Relaxed surfaces of CdCuGaS3 (C2221)

Miller indices refer to the conventional cell with roughly a = 5.4 Å, b = 16.3 Å, c = 5.4 Å. A slab's termination, or an adsorbate's site, needn't be the most stable one. Unless it was free, the lattice is the bulk crystal's, which may come from another functional.

A (130) slab (6 Cd, 6 Cu, 6 Ga and 18 S atoms), relaxed in r2SCAN+rVV10:
36
Lattice="5.4072 0 0 0 11.583 0 0 0 24.3574" pbc="T T F"
S 2.904 2.68 7.056
S 2.724 10.522 7.057
S 2.465 6.891 7.295
Ga 3.767 0.715 7.714
Cd 3.801 4.908 7.754
Cu 3.662 8.701 7.898
Cu 1.573 10.432 9.026
S 0.107 0.705 9.119
Cd 1.402 2.857 9.098
Ga 1.414 6.854 9.282
S 0.031 8.686 9.275
S 0.112 4.958 9.509
S 2.804 10.464 10.996
S 2.745 6.758 11.189
Ga 4.126 8.603 11.166
Cd 4.172 0.989 11.27
S 2.711 3.035 11.299
Cu 4.082 4.886 11.32
Cu 1.379 6.694 13.037
S 0.007 8.545 13.058
Cd 1.468 10.591 13.087
Ga 1.423 2.977 13.191
S 0.042 4.823 13.169
S 0.101 1.116 13.361
S 2.816 6.622 14.848
S 2.735 2.895 15.082
Ga 4.118 4.727 15.075
S 2.81 10.875 15.238
Cu 4.277 1.149 15.332
Cd 4.105 8.724 15.26
Cu 0.958 2.879 16.459
Cd 1.097 6.672 16.603
Ga 1.064 10.866 16.643
S 5.168 4.689 17.062
S 0.021 1.058 17.3
S 0.201 8.9 17.301

A (101) slab (12 Cd, 12 Cu, 12 Ga and 36 S atoms), relaxed in r2SCAN+rVV10:
72
Lattice="7.6842 0 0 0 16.3827 0 0 0 24.0613" pbc="T T F"
S 2.85 2.376 6.809
S 2.9 13.967 6.92
S 6.687 13.95 6.883
S 6.681 8.233 6.956
S 6.756 2.457 7.18
S 2.862 8.199 7.272
Cd 4.666 3.727 7.6
Cd 1.109 3.813 7.639
Cu 0.935 14.802 7.63
Ga 4.806 14.883 7.597
Ga 0.831 9.065 7.784
Cu 4.865 9.155 7.807
Cu 2.85 1.489 8.906
Cd 2.836 12.388 8.865
Cd 6.749 12.453 8.899
Cu 6.765 7.179 8.975
Ga 6.739 1.292 9.102
S 4.88 5.719 9.066
S 0.993 0.07 9.169
S 4.753 0.105 9.167
S 0.967 5.751 9.171
Ga 2.948 6.934 9.16
S 0.924 10.79 9.214
S 4.807 10.85 9.268
S 6.684 2.535 11.035
S 2.896 2.571 10.98
S 2.837 13.9 10.952
S 6.723 13.936 10.998
Cu 4.764 15.158 11.043
Cd 4.809 4.213 11.124
S 2.885 8.209 11.094
S 6.687 8.238 11.051
Cu 0.958 9.461 11.112
Ga 4.774 9.541 11.146
Ga 0.953 15.185 11.077
Cd 0.931 4.137 11.161
Ga 2.873 1.35 12.915
Cu 6.689 1.27 12.949
Cd 6.716 12.329 12.901
Cd 2.838 12.405 12.937
S 0.961 0.047 13.011
S 4.762 0.018 12.968
Cu 2.883 6.967 13.018
Ga 6.694 6.994 12.985
S 0.963 10.727 13.026
S 0.924 5.745 13.063
S 4.81 5.708 13.11
S 4.751 10.762 13.081
S 6.723 2.598 14.847
S 2.84 2.659 14.794
S 2.894 8.297 14.894
S 6.654 8.261 14.892
S 6.68 13.943 14.891
Ga 4.699 15.125 14.901
Ga 0.908 9.483 14.96
S 2.767 13.91 14.995
Cu 0.882 15.37 15.087
Cd 4.812 4.196 15.197
Cd 0.898 4.262 15.163
Cu 4.797 9.68 15.155
Ga 6.816 0.873 16.277
Cu 2.782 0.964 16.254
Cu 6.712 6.61 16.431
Cd 6.538 12.005 16.422
Ga 2.841 6.692 16.464
Cd 2.981 11.918 16.461
S 4.785 0.007 16.789
S 0.891 10.648 16.882
S 0.966 0.042 17.106
S 4.747 5.775 17.141
S 0.96 5.759 17.179
S 4.797 10.567 17.252

A (021) slab (6 Cd, 6 Cu, 6 Ga and 18 S atoms), relaxed in r2SCAN+rVV10 with the first 12 atoms held:
36
Lattice="5.4597 0 0 -2.7299 9.8151 0 0 0 27.4407" pbc="T T F"
Cu 0 6.531 11.703
S -1.385 8.326 12.138
Cu 2.73 0.305 12.573
S 1.373 2.119 13.05
Cd 2.73 4.209 13.235
S 1.357 6.257 13.558
Ga 2.73 8.021 13.958
S 4.115 0 14.394
Ga 0 1.794 14.83
S 4.087 3.558 15.23
Cd 0 5.606 15.553
S -1.357 7.696 15.738
S 3.867 5.421 7.386
Cu -0.022 4.174 8.027
S -1.638 8.849 8.291
Cu -0.375 6.958 8.497
Cd 2.501 0.854 8.963
S 1.567 3.175 9.014
Ga 2.848 5.087 9.348
S 1.353 6.791 9.878
Ga 2.74 8.584 10.254
S 4.132 0.576 10.76
Cd 0.04 2.68 10.988
S 4.119 4.738 11.238
Cu -0.013 9.513 16.202
S 1.337 1.476 16.675
Cu 2.768 3.206 17.087
S 1.452 5.068 17.553
Cd 2.776 7.22 17.877
S 1.375 9.258 18.008
Ga 0.031 1.224 18.604
Ga -0.313 4.824 18.882
S 4.008 2.952 18.989
Cd -0.31 8.909 19.769
S -1.252 6.55 19.887
S 1.05 0.902 20.521

A (010) slab (4 Cd, 4 Cu, 4 Ga and 12 S atoms), relaxed in r2SCAN+rVV10:
24
Lattice="5.4072 0 0 0 5.4597 0 0 0 30.6519" pbc="T T F"
Cd 4.055 0 8.229
S 2.379 1.563 8.572
S 0.325 3.897 8.572
Cu 4.055 2.73 9.773
Ga 1.352 0 9.926
S 5.361 1.359 11.171
S 2.75 4.101 11.171
Cu 1.352 2.73 12.399
Ga 4.055 0 12.482
S 2.708 1.384 13.703
S 5.403 4.076 13.703
Cd 1.352 0 15.301
Cd 4.055 2.73 15.351
S 0.004 1.346 16.949
S 2.699 4.114 16.949
Ga 1.352 2.73 18.17
Cu 4.055 0 18.253
S 2.657 1.371 19.481
S 0.046 4.088 19.481
Ga 4.055 2.73 20.725
Cu 1.352 0 20.879
S 5.083 1.167 22.08
S 3.028 4.293 22.08
Cd 1.352 2.73 22.423

A (130) slab (10 Cd, 10 Cu, 10 Ga and 30 S atoms), relaxed in r2SCAN+rVV10 with the first 24 atoms held:
60
Lattice="5.4072 0 0 0 11.583 0 0 0 32.0794" pbc="T T F"
S 5.361 8.524 12.993
Cu 1.352 6.68 13.068
Cd 1.352 10.578 13.105
Ga 1.352 2.971 13.221
S 0 4.811 13.158
S 0.046 1.115 13.306
S 2.749 6.605 14.912
Ga 4.055 4.749 14.998
S 2.704 2.909 15.06
Cd 4.055 8.726 15.114
Cu 4.055 1.04 15.15
S 2.658 10.78 15.225
Cu 1.352 2.82 16.929
S 5.361 4.664 16.854
S 0 0.951 17.019
Cd 1.352 6.717 16.966
Ga 1.352 10.694 17.082
S 0.046 8.838 17.167
S 2.749 2.745 18.773
Ga 4.055 0.889 18.859
S 2.704 10.632 18.921
Cd 4.055 4.866 18.975
Cu 4.055 8.763 19.011
S 2.658 6.919 19.086
S 2.649 10.512 7.048
S 2.827 2.669 7.054
S 2.388 6.877 7.289
Ga 3.696 0.703 7.701
Cd 3.731 4.898 7.741
Cu 3.589 8.688 7.878
Cu 1.512 10.426 9.025
S 0.036 0.695 9.105
Cd 1.336 2.846 9.107
S 5.37 8.676 9.245
Ga 1.343 6.839 9.28
S 0.039 4.946 9.501
S 2.721 10.456 11.01
Ga 4.047 8.597 11.125
Cd 4.08 0.987 11.235
S 2.68 6.747 11.185
S 2.635 3.036 11.313
Cu 4.02 4.876 11.317
S 5.338 0.824 20.766
Cd 1.376 2.873 20.844
Cu 1.316 10.568 20.762
S 5.383 8.696 20.895
Ga 1.344 6.846 20.954
S 0.018 4.987 21.07
S 2.742 10.498 22.578
S 2.666 6.767 22.834
Ga 4.046 8.604 22.799
Cd 4.039 1.015 22.973
S 2.74 3.165 22.975
Cu 4.215 5.017 23.054
Cu 0.885 6.755 24.202
Cd 1.028 10.546 24.339
Ga 0.992 3.157 24.378
S 5.091 8.566 24.79
S 0.124 1.191 25.025
S 5.353 4.931 25.031

A (101) slab (18 Cd, 18 Cu, 18 Ga and 54 S atoms), relaxed in r2SCAN+rVV10 with the first 36 atoms held:
108
Lattice="7.6842 0 0 0 16.3827 0 0 0 29.8242" pbc="T T F"
S 0.947 0 12.977
S 4.76 0 13.005
Ga 2.854 1.257 12.991
Cu 6.696 1.258 12.991
S 0.906 5.682 12.953
S 4.801 5.682 13.029
Cu 2.854 6.933 12.991
Ga 6.696 6.935 12.991
S 0.971 10.7 13.018
S 4.737 10.7 12.964
Cd 6.696 12.232 12.991
Cd 2.854 12.342 12.991
S 2.797 2.509 14.885
S 6.715 2.509 14.939
Cd 4.756 4.04 14.912
Cd 0.914 4.151 14.912
S 2.821 8.191 14.926
S 6.692 8.191 14.898
Ga 0.914 9.448 14.912
Cu 4.756 9.45 14.912
S 6.651 13.874 14.874
Cu 0.914 15.124 14.912
Ga 4.756 15.126 14.912
S 2.862 13.874 14.95
S 0.881 0 16.847
S 4.752 0 16.819
Cu 2.817 1.258 16.833
Ga 6.659 1.257 16.833
S 4.711 5.682 16.795
Ga 2.817 6.935 16.833
Cu 6.659 6.933 16.833
S 0.858 10.7 16.806
Cd 2.817 12.232 16.833
Cd 6.659 12.342 16.833
S 0.922 5.682 16.871
S 4.776 10.7 16.86
S 2.856 2.258 6.845
S 6.694 8.176 6.931
S 2.892 13.926 6.924
S 6.676 13.906 6.891
S 6.746 2.361 7.19
S 2.852 8.158 7.232
Cd 4.663 3.647 7.583
Cd 1.105 3.719 7.6
Cu 0.925 14.754 7.633
Ga 4.797 14.838 7.608
Cu 4.863 9.095 7.744
Ga 0.83 9.039 7.758
Cd 2.835 12.351 8.878
Cd 6.745 12.429 8.926
Cu 2.854 1.428 8.969
S 4.873 5.673 9.006
Cu 6.76 7.13 8.957
Ga 6.731 1.214 9.128
S 0.963 5.688 9.094
Ga 2.935 6.883 9.114
S 0.991 0.006 9.184
S 4.75 0.03 9.213
S 0.92 10.749 9.202
S 4.81 10.797 9.193
Cd 4.809 4.165 11.046
S 6.696 8.181 11.04
S 2.845 13.833 10.978
S 2.904 2.509 11.05
S 6.675 2.48 11.05
Cd 0.93 4.059 11.051
S 2.88 8.154 11.051
Cu 0.957 9.422 11.098
Ga 4.777 9.475 11.051
S 6.723 13.853 11.053
Ga 0.953 15.101 11.075
Cu 4.774 15.092 11.1
Cu 0.871 9.422 18.726
Ga 0.876 15.101 18.749
Cu 4.738 15.092 18.724
S 2.838 2.48 18.774
S 6.608 2.509 18.774
Cd 0.898 4.059 18.773
Cd 4.704 4.165 18.778
S 2.817 8.181 18.784
S 6.633 8.154 18.773
Ga 4.736 9.475 18.773
S 6.667 13.833 18.847
S 2.79 13.853 18.771
S 0.838 0.006 20.64
S 4.762 0.03 20.611
S 0.908 10.749 20.622
S 4.703 10.797 20.632
Ga 2.781 1.214 20.697
S 0.865 5.688 20.73
Ga 6.577 6.883 20.71
S 4.64 5.673 20.819
Cu 6.658 1.428 20.856
Cu 2.752 7.13 20.867
Cd 2.767 12.429 20.898
Cd 6.677 12.351 20.946
Ga 0.999 9.039 22.066
Cu 4.649 9.095 22.08
Cd 4.849 3.647 22.241
Cd 0.723 3.719 22.224
Cu 0.903 14.754 22.192
Ga 4.716 14.838 22.216
S 2.766 2.361 22.634
S 6.661 8.158 22.592
S 2.818 8.176 22.893
S 2.837 13.906 22.934
S 6.621 13.926 22.9
S 6.656 2.258 22.979

A (130) slab (10 Cd, 10 Cu, 10 Ga and 30 S atoms), relaxed in r2SCAN+rVV10 with the first 24 atoms held:
60
Lattice="5.4072 0 0 0 11.583 0 0 0 32.0561" pbc="T T F"
S 2.749 10.465 12.97
S 2.704 6.77 13.118
Ga 4.055 8.609 13.056
Cd 4.055 1.003 13.171
Cu 4.055 4.9 13.208
S 2.658 3.057 13.283
S 5.361 8.524 14.912
Cu 1.352 6.68 14.987
Cd 1.352 10.578 15.024
Ga 1.352 2.971 15.139
S 0 4.811 15.077
S 0.046 1.115 15.225
S 2.749 6.605 16.831
Ga 4.055 4.749 16.917
S 2.704 2.909 16.979
Cd 4.055 8.726 17.032
Cu 4.055 1.04 17.069
S 2.658 10.78 17.144
Cu 1.352 2.82 18.848
S 5.361 4.664 18.773
S 0 0.951 18.938
Cd 1.352 6.717 18.885
Ga 1.352 10.694 19
S 0.046 8.838 19.086
S 0.017 4.611 6.863
S 5.273 8.819 7.185
S 5.338 0.856 7.355
Cd 1.051 6.678 7.565
Cu 0.956 2.827 7.742
Ga 0.948 10.547 7.967
Cd 4.214 4.804 9.02
S 2.723 2.754 9.105
Ga 3.996 0.9 9.2
Cu 4.201 8.698 9.219
S 2.75 10.523 9.297
S 2.736 6.884 9.384
S 5.364 0.774 11.043
Cu 1.347 10.514 11.113
Cd 1.307 2.898 11.171
Ga 1.388 6.793 11.238
S 0.012 8.652 11.179
S 5.379 5.003 11.311
S 2.675 2.718 20.745
Ga 4.092 0.927 20.818
Cd 4.01 4.822 20.885
Cu 4.05 8.789 20.943
S 2.716 10.651 20.877
S 2.661 6.947 21.013
S 0.033 0.837 22.672
S 0.047 8.78 22.759
Cu 1.498 10.605 22.837
Ga 1.292 6.821 22.856
Cd 1.51 2.917 23.037
S 0.02 4.966 22.951
Ga 3.652 8.757 24.089
Cu 3.66 4.893 24.314
Cd 3.754 1.042 24.491
S 2.635 6.865 24.701
S 2.569 10.485 24.871
S 2.721 3.11 25.193
